Relaxed structures: P6/mmm TaB2(10-12) on C2/m In2Si2O7(010)

3 cells of TaB2(10-12) on 2 of In2Si2O7(010), with [22-4-3] along [101]; the film is strained by +3.5% and +1.4% in the plane and −0.8% along its normal. The learned potential PET-MAD placed the film on the substrate, for up to three pairs of terminations. DFT then relaxed up to 6 Å on each side of the interface, with the rest of the substrate held and the rest of the film rigid, and the same atoms of each slab alone.

The interface (48 B, 20 In, 70 O, 20 Si and 24 Ta atoms), relaxed in r2SCAN+rVV10:
182
Lattice="3.2356 6.4791 0 -6.1727 6.4791 0 0 0 46.08" pbc="T T F"
O 0.711 1.803 7.018
O -2.183 4.679 7.016
O -0.757 8.283 7.018
O -3.651 11.158 7.016
In -0.737 3.241 7.127
In -2.205 9.721 7.127
O -3.821 6.48 8.12
O 0.883 6.48 8.12
Si -3.026 5.078 8.367
Si 1.678 5.078 8.367
Si -4.616 7.881 8.367
Si 0.088 7.881 8.367
O -1.916 2.439 8.642
O 0.444 4.042 8.643
O -3.385 8.919 8.642
O -1.024 10.521 8.643
O 0.632 1.422 9.722
O -2.104 5.057 9.723
O -0.836 7.901 9.722
O -3.572 11.536 9.723
In -0.736 3.241 10.218
In -2.205 9.72 10.218
In -0.001 0.001 11.133
In -1.469 6.48 11.133
O -1.404 1.713 11.487
O -0.067 4.766 11.489
O -2.873 8.192 11.487
O -1.535 11.245 11.489
O -3.086 3.24 12.816
O 1.618 3.24 12.816
Si -3.831 4.668 12.816
Si 0.873 4.668 12.816
O -2.637 5.768 12.816
O 2.067 5.768 12.816
O -5.004 7.191 12.816
O -0.3 7.191 12.816
Si -3.81 8.29 12.816
Si 0.894 8.29 12.816
O -1.419 1.716 14.162
O -0.05 4.764 14.162
O -2.888 8.195 14.162
O -1.518 11.243 14.162
In 0 0 14.476
In -1.469 6.479 14.476
In -0.734 3.24 15.467
In -2.203 9.719 15.467
O 0.685 1.524 15.78
O -2.153 4.955 15.78
O -0.784 8.003 15.78
O -3.622 11.434 15.78
O -1.903 2.528 17.127
O 0.434 3.951 17.127
Si -3.075 5.051 17.127
Si 1.629 5.051 17.127
O -3.821 6.479 17.127
O 0.883 6.479 17.127
Si -4.566 7.908 17.127
Si 0.138 7.908 17.127
O -3.371 9.007 17.127
O -1.034 10.43 17.127
O 0.685 1.524 18.473
O -2.153 4.955 18.473
O -0.784 8.003 18.473
O -3.622 11.434 18.473
In -0.734 3.24 18.787
In -2.203 9.719 18.787
In 0 0 19.777
In -1.469 6.479 19.777
O -1.419 1.716 20.091
O -0.05 4.764 20.091
O -2.888 8.195 20.091
O -1.518 11.243 20.091
O -3.086 3.24 21.437
O 1.618 3.24 21.437
Si -3.831 4.668 21.437
Si 0.873 4.668 21.437
O -2.637 5.768 21.437
O 2.067 5.768 21.437
O -5.004 7.191 21.437
O -0.3 7.191 21.437
Si -3.81 8.29 21.437
Si 0.894 8.29 21.437
O -1.381 1.752 22.754
O -0.049 4.757 22.779
O -2.878 8.186 22.76
O -1.515 11.233 22.771
In -1.475 6.464 23.098
In 3.225 6.48 23.122
In -0.724 3.238 24.113
In -2.212 9.668 24.053
O -3.583 11.253 24.311
O -2.073 4.857 24.406
O -0.828 8.052 24.417
O 0.5 1.568 24.601
O -3.765 6.549 24.831
O 1.182 6.623 24.907
Si -3.224 5.179 25.503
Si 1.615 5.193 25.536
Si 0.302 7.819 25.567
Si -4.472 7.757 25.663
O -1.149 10.544 25.678
O 0.364 4.183 25.765
O -3.401 8.963 25.841
O -1.947 2.59 25.878
O 2.399 5.416 26.949
O -0.328 7.122 26.88
O -2.675 5.514 26.996
O -4.892 7.079 27.099
In -0.952 3.83 27.419
In -2.393 10.134 27.387
Ta 3.059 6.539 28.632
Ta -3.391 6.514 28.655
Ta -0.177 6.606 28.741
B -0.232 2.297 29.194
B -3.306 8.775 29.191
B -0.147 8.858 29.27
B -1.727 8.062 29.524
B 1.412 8.089 29.459
B -4.858 8.141 29.577
Ta -1.763 4.007 30.109
Ta 1.349 4.016 30.141
Ta -1.675 10.469 30.074
B -1.74 6.448 30.484
B 1.393 6.449 30.479
B -4.888 6.466 30.497
B -3.33 5.671 30.893
B -3.22 12.166 30.884
B -0.185 5.673 30.965
Ta -0.267 1.614 31.457
Ta -3.272 8.091 31.451
Ta -0.15 8.099 31.482
B -3.344 4.094 31.881
B -0.21 4.089 31.892
B -3.249 10.568 31.87
B 1.352 3.319 32.343
B -1.69 9.784 32.35
B -1.792 3.303 32.355
Ta -4.894 5.734 32.798
Ta -1.76 5.739 32.819
Ta 1.388 5.757 32.832
B -4.854 8.21 33.291
B -1.717 8.208 33.301
B 1.421 8.207 33.307
B -0.258 0.946 33.754
B -3.297 7.426 33.757
B -0.159 7.428 33.767
Ta -0.222 3.402 34.213
Ta -3.258 9.881 34.213
Ta -0.122 9.881 34.213
B -3.321 5.859 34.66
B -0.185 5.859 34.66
B -3.221 12.338 34.66
B -1.767 5.068 35.113
B 1.369 5.068 35.113
B -1.667 11.547 35.113
Ta -4.864 7.497 35.611
Ta -1.728 7.497 35.611
Ta 1.408 7.497 35.611
B -1.792 3.466 36.04
B 1.344 3.466 36.04
B -1.692 9.945 36.04
B -0.239 2.643 36.497
B -3.276 9.123 36.497
B -0.14 9.123 36.497
Ta -3.336 5.151 36.917
Ta -0.2 5.151 36.917
Ta -3.237 11.63 36.917
B -0.262 1.072 37.615
B -3.299 7.551 37.615
B -0.163 7.551 37.615
B -4.878 6.776 38.038
B -1.742 6.776 38.038
B 1.394 6.776 38.038
Ta -1.801 2.841 38.267
Ta 1.335 2.841 38.267
Ta -1.702 9.32 38.267
B -1.77 5.145 38.813
B 1.366 5.145 38.813
B -1.67 11.624 38.813
B -3.35 4.347 39.066
B -0.214 4.347 39.066
B -3.251 10.826 39.066

The strained slab of P6/mmm TaB2(10-12) alone (48 B and 24 Ta atoms), relaxed in r2SCAN+rVV10:
72
Lattice="3.2356 6.4791 0 -6.1727 6.4791 0 0 0 24" pbc="T T F"
Ta -3.28 6.64 6.922
Ta -0.144 6.64 6.922
Ta 2.992 6.64 6.922
B -1.795 1.914 7.01
B -4.831 8.393 7.01
B -1.695 8.393 7.01
B -0.226 2.487 7.17
B -3.263 8.966 7.17
B -0.127 8.966 7.17
Ta -1.772 4.068 8.106
Ta 1.364 4.068 8.106
Ta -1.672 10.547 8.106
B -4.863 6.479 8.594
B -1.727 6.479 8.594
B 1.41 6.479 8.594
B -3.313 5.697 9.012
B -0.177 5.697 9.012
B -3.213 12.176 9.012
Ta -0.226 1.665 9.497
Ta -3.263 8.145 9.497
Ta -0.127 8.145 9.497
B -3.335 4.108 9.914
B -0.199 4.108 9.914
B -3.236 10.587 9.914
B -1.775 3.326 10.355
B 1.361 3.326 10.355
B -1.675 9.805 10.355
Ta -4.876 5.771 10.857
Ta -1.74 5.771 10.857
Ta 1.396 5.771 10.857
B -4.835 8.236 11.309
B -1.699 8.236 11.309
B 1.437 8.236 11.309
B -0.247 0.986 11.782
B -3.283 7.465 11.782
B -0.147 7.465 11.782
Ta -0.208 3.441 12.248
Ta -3.245 9.92 12.248
Ta -0.109 9.92 12.248
B -3.307 5.898 12.695
B -0.171 5.898 12.695
B -3.208 12.377 12.695
B -1.754 5.107 13.148
B 1.382 5.107 13.148
B -1.654 11.586 13.148
Ta -4.851 7.536 13.646
Ta -1.715 7.536 13.646
Ta 1.421 7.536 13.646
B -1.778 3.505 14.075
B 1.358 3.505 14.075
B -1.679 9.984 14.075
B -0.226 2.683 14.532
B -3.262 9.162 14.532
B -0.126 9.162 14.532
Ta -3.323 5.19 14.952
Ta -0.187 5.19 14.952
Ta -3.223 11.669 14.952
B -0.249 1.111 15.65
B -3.285 7.59 15.65
B -0.149 7.59 15.65
B -4.865 6.815 16.073
B -1.729 6.815 16.073
B 1.407 6.815 16.073
Ta -1.788 2.88 16.303
Ta 1.348 2.88 16.303
Ta -1.688 9.359 16.303
B -4.892 5.184 16.848
B -1.756 5.184 16.848
B 1.38 5.184 16.848
B -3.337 4.386 17.101
B -0.201 4.386 17.101
B -3.237 10.865 17.101

The interface (48 B, 20 In, 70 O, 20 Si and 24 Ta atoms), relaxed in r2SCAN+rVV10:
182
Lattice="3.2356 6.4791 0 -6.1727 6.4791 0 0 0 44.8" pbc="T T F"
O 0.711 1.803 6.521
O -2.183 4.679 6.519
O -0.757 8.283 6.521
O -3.651 11.158 6.519
In -0.737 3.241 6.631
In -2.205 9.721 6.631
O -3.821 6.48 7.623
O 0.883 6.48 7.623
Si -3.026 5.078 7.87
Si 1.678 5.078 7.87
Si -4.616 7.881 7.87
Si 0.088 7.881 7.87
O -1.916 2.439 8.146
O 0.444 4.042 8.146
O -3.385 8.919 8.146
O -1.024 10.521 8.146
O 0.632 1.422 9.225
O -2.104 5.057 9.226
O -0.836 7.901 9.225
O -3.572 11.536 9.226
In -0.736 3.241 9.721
In -2.205 9.72 9.721
In -0.001 0.001 10.636
In -1.469 6.48 10.636
O -1.404 1.713 10.99
O -0.067 4.766 10.992
O -2.873 8.192 10.99
O -1.535 11.245 10.992
O -3.086 3.24 12.319
O 1.618 3.24 12.319
Si -3.831 4.668 12.319
Si 0.873 4.668 12.319
O -2.637 5.768 12.319
O 2.067 5.768 12.319
O -5.004 7.191 12.319
O -0.3 7.191 12.319
Si -3.81 8.29 12.319
Si 0.894 8.29 12.319
O -1.419 1.716 13.666
O -0.05 4.764 13.666
O -2.888 8.195 13.666
O -1.518 11.243 13.666
In 0 0 13.98
In -1.469 6.479 13.98
In -0.734 3.24 14.97
In -2.203 9.719 14.97
O 0.685 1.524 15.284
O -2.153 4.955 15.284
O -0.784 8.003 15.284
O -3.622 11.434 15.284
O -1.903 2.528 16.63
O 0.434 3.951 16.63
Si -3.075 5.051 16.63
Si 1.629 5.051 16.63
O -3.821 6.479 16.63
O 0.883 6.479 16.63
Si -4.566 7.908 16.63
Si 0.138 7.908 16.63
O -3.371 9.007 16.63
O -1.034 10.43 16.63
O 0.685 1.524 17.976
O -2.153 4.955 17.976
O -0.784 8.003 17.976
O -3.622 11.434 17.976
In -0.734 3.24 18.29
In -2.203 9.719 18.29
In 0 0 19.28
In -1.469 6.479 19.28
O -1.419 1.716 19.594
O -0.05 4.764 19.594
O -2.888 8.195 19.594
O -1.518 11.243 19.594
O -3.086 3.24 20.94
O 1.618 3.24 20.94
Si -3.831 4.668 20.94
Si 0.873 4.668 20.94
O -2.637 5.768 20.94
O 2.067 5.768 20.94
O -5.004 7.191 20.94
O -0.3 7.191 20.94
Si -3.81 8.29 20.94
Si 0.894 8.29 20.94
O -1.429 1.726 22.29
O -0.05 4.747 22.287
O -2.894 8.159 22.274
O -1.53 11.255 22.268
In 0.001 0.033 22.622
In -1.434 6.47 22.599
In -2.261 9.701 23.49
In -0.776 3.254 23.649
O -2.085 4.932 23.91
O -0.802 7.964 23.944
O -3.665 11.416 23.86
O 0.544 1.622 23.991
O -3.964 6.481 24.653
Si -3.238 5.104 25.027
O -1.078 10.399 25.047
Si 1.658 5.076 25.246
O 0.91 6.484 25.234
Si -4.536 7.892 25.194
O -3.32 8.964 25.202
Si 0.087 7.864 25.318
O -1.964 2.531 25.358
O 0.488 3.945 25.355
O -3.357 11.574 26.439
O -2.662 5.224 26.515
O -0.883 7.879 26.644
O -5.136 7.874 26.705
In -2.06 9.646 26.777
In -0.573 2.962 26.967
B -3.061 5.552 27.817
B -3.134 11.995 27.834
B 0.044 5.491 28.157
B -1.484 11.267 28.4
B 1.493 4.739 28.533
B -1.438 4.777 28.53
Ta -4.694 7.133 28.773
Ta -1.43 7.132 28.829
Ta 1.603 7.093 28.969
B -1.572 3.131 29.218
B 1.549 3.14 29.238
B -1.485 9.621 29.213
B -3.069 8.845 29.619
B 0.076 8.852 29.631
B -0.006 2.366 29.72
Ta -3.126 4.788 30.164
Ta -3.014 11.257 30.216
Ta 0.003 4.795 30.368
B -0.019 0.763 30.631
B -3.089 7.238 30.567
B 0.036 7.263 30.673
B -4.649 6.472 31.107
B -1.543 6.479 31.136
B 1.615 6.472 31.153
Ta -1.596 2.423 31.624
Ta -4.618 8.899 31.624
Ta -1.491 8.896 31.615
B -1.573 4.886 32.085
B 1.596 4.882 32.086
B -1.449 11.367 32.052
B -3.139 4.085 32.505
B -3.019 10.567 32.514
B 0.003 4.082 32.568
Ta -0.054 0.059 32.968
Ta -3.098 6.545 32.965
Ta 0.036 6.534 32.986
B -0.02 2.522 33.454
B -3.056 9.001 33.454
B 0.08 9.001 33.454
B -1.602 1.74 33.913
B -4.639 8.219 33.913
B -1.503 8.219 33.913
Ta -1.563 4.198 34.384
Ta 1.573 4.198 34.384
Ta -1.464 10.677 34.384
B -4.662 6.647 34.851
B -1.526 6.647 34.851
B 1.61 6.647 34.851
B -3.108 5.852 35.294
B 0.028 5.852 35.294
B -3.008 12.331 35.294
Ta -0.035 1.805 35.742
Ta -3.072 8.284 35.742
Ta 0.064 8.284 35.742
B -3.133 4.262 36.215
B 0.003 4.262 36.215
B -3.033 10.741 36.215
B -1.583 3.457 36.641
B 1.553 3.457 36.641
B -1.483 9.937 36.641
Ta -4.673 5.916 37.118
Ta -1.537 5.916 37.118
Ta 1.599 5.916 37.118
B -0.041 1.057 38.018
B -1.606 1.709 38.015
B -3.078 7.536 38.018
B 0.058 7.536 38.018
B -4.643 8.188 38.015
B -1.506 8.188 38.015
Ta -3.163 3.434 38.332
Ta -0.027 3.434 38.332
Ta -3.064 9.913 38.332

The strained slab of P6/mmm TaB2(10-12) alone (48 B and 24 Ta atoms), relaxed in r2SCAN+rVV10:
72
Lattice="3.2356 6.4791 0 -6.1727 6.4791 0 0 0 24" pbc="T T F"
B -3.125 5.586 6.859
B 0.012 5.586 6.859
B -3.025 12.065 6.859
B -1.567 4.797 7.129
B 1.569 4.797 7.129
B -1.467 11.276 7.129
Ta -4.673 7.111 7.698
Ta -1.537 7.111 7.698
Ta 1.599 7.111 7.698
B -1.594 3.177 7.953
B 1.542 3.177 7.953
B -1.494 9.656 7.953
B -0.04 2.405 8.373
B -3.076 8.884 8.373
B 0.06 8.884 8.373
Ta -3.139 4.793 9.043
Ta -0.003 4.793 9.043
Ta -3.04 11.272 9.043
B -0.063 0.813 9.433
B -3.099 7.292 9.433
B 0.037 7.292 9.433
B -4.678 6.479 9.895
B -1.542 6.479 9.895
B 1.594 6.479 9.895
Ta -1.608 2.433 10.376
Ta -4.645 8.912 10.376
Ta -1.509 8.912 10.376
B -1.568 4.891 10.845
B 1.568 4.891 10.845
B -1.469 11.37 10.845
B -3.147 4.095 11.3
B -0.011 4.095 11.3
B -3.047 10.574 11.3
Ta -3.107 6.545 11.744
Ta 0.029 6.545 11.744
Ta 3.165 6.545 11.744
B -0.036 2.533 12.223
B -3.072 9.012 12.223
B 0.064 9.012 12.223
B -1.618 1.75 12.682
B -4.655 8.229 12.682
B -1.519 8.229 12.682
Ta -1.579 4.208 13.153
Ta 1.557 4.208 13.153
Ta -1.48 10.687 13.153
B -4.678 6.658 13.62
B -1.542 6.658 13.62
B 1.594 6.658 13.62
B -3.124 5.862 14.063
B 0.012 5.862 14.063
B -3.024 12.342 14.063
Ta -0.051 1.815 14.512
Ta -3.088 8.294 14.512
Ta 0.048 8.294 14.512
B -3.149 4.272 14.984
B -0.013 4.272 14.984
B -3.049 10.751 14.984
B -1.599 3.468 15.411
B 1.537 3.468 15.411
B -1.499 9.947 15.411
Ta -4.689 5.927 15.887
Ta -1.553 5.927 15.887
Ta 1.583 5.927 15.887
B -0.058 1.068 16.787
B -1.622 1.72 16.784
B -3.094 7.547 16.787
B 0.042 7.547 16.787
B -4.659 8.199 16.784
B -1.523 8.199 16.784
Ta -3.179 3.445 17.101
Ta -0.043 3.445 17.101
Ta -3.08 9.924 17.101
